Relaxed point defects in Y6Ni23 (P3m1)

Each is one defect in a periodic cell, named by the atoms that it adds and removes. Nearby atoms may have rearranged, and its site needn't be the most stable one. Unless it was free, the lattice is the bulk crystal's, which may come from another functional.

One interstitial H atom (HNi69Y18, net moment 19.8 μB), relaxed in r2SCAN with the lattice free:
88
Lattice="-7.3087 -4.2197 0 7.3087 -4.2197 0 0 0 19.8802" pbc="T T T"
Ni 0.001 -5.626 1.939
Ni -4.867 -2.815 1.933
Ni 0.001 -2.808 1.933
Ni 4.869 -2.815 1.933
Ni -2.435 -1.406 1.932
Ni 2.437 -1.406 1.932
Y -7.308 -4.218 2.002
Y -2.434 -4.22 2.002
Y 2.436 -4.22 2.002
Ni -3.654 -6.329 3.897
Ni -1.217 -6.329 3.893
Ni 1.218 -6.329 3.893
Ni -4.872 -4.22 3.897
Ni 0.001 -4.22 3.893
Ni 4.874 -4.22 3.897
Ni -3.653 -2.109 3.897
Ni -1.218 -2.11 3.897
Ni 1.22 -2.11 3.897
Y -2.436 -4.219 5.695
Y 2.437 -4.219 5.695
Y 0.001 0 5.695
Ni -2.435 -7.032 5.872
Ni 0.001 -5.626 5.878
Ni -4.872 -2.813 5.872
Ni 0.001 -2.813 5.872
Ni -2.435 -1.406 5.88
Ni 2.437 -1.406 5.88
Ni -1.214 -6.327 7.828
Ni 1.216 -6.327 7.828
Ni -4.871 -4.223 7.828
Ni 0.001 -4.223 7.828
Ni 4.873 -4.223 7.828
Ni -3.651 -2.108 7.828
Ni -1.22 -2.108 7.828
Ni 1.222 -2.108 7.828
Ni 3.652 -2.108 7.828
Y -2.436 -4.219 9.183
Y 2.437 -4.219 9.183
Y 0.001 0 9.183
Ni -4.872 -2.813 9.895
Ni 0.001 -2.813 9.895
Ni 4.873 -2.813 9.895
Y 0.001 -5.626 10.645
Y -2.435 -1.406 10.645
Y 2.437 -1.406 10.645
Ni -2.436 -5.623 11.969
Ni 2.437 -5.623 11.969
Ni -6.093 -3.518 11.969
Ni -3.65 -3.518 11.97
Ni -1.22 -3.518 11.969
Ni 1.222 -3.518 11.969
Ni 3.652 -3.518 11.97
Ni 6.094 -3.518 11.969
Ni 0.001 -1.402 11.97
Ni 0.001 -8.436 13.905
Ni -2.435 -7.032 13.894
Ni -2.433 -4.221 13.905
Ni 2.434 -4.221 13.905
Ni -4.872 -2.813 13.894
Ni 0.001 -2.813 13.894
Y 0.001 -5.626 14.247
Y -2.435 -1.406 14.241
Y 2.437 -1.406 14.241
Ni -2.437 -5.635 15.86
Ni 2.439 -5.635 15.86
Ni -6.081 -3.513 15.86
Ni -3.657 -3.514 15.855
Ni -1.21 -3.51 15.86
Ni 1.212 -3.51 15.86
Ni 3.658 -3.514 15.855
Ni 6.083 -3.513 15.86
Ni 0.001 -1.41 15.855
Ni -4.848 -2.827 17.84
Ni 0.001 -2.786 17.84
Ni 4.85 -2.827 17.84
Y -2.436 -4.219 18.291
Y 2.438 -4.219 18.291
Y 0.001 -0.001 18.291
H 0.001 -5.626 18.933
Ni -1.231 -6.337 19.857
Ni 1.233 -6.337 19.857
Ni -4.869 -4.222 19.871
Ni 0.001 -4.204 19.857
Ni 4.871 -4.222 19.871
Ni -3.65 -2.111 19.871
Ni -1.218 -2.106 19.871
Ni 1.22 -2.106 19.871
Ni 3.651 -2.111 19.871
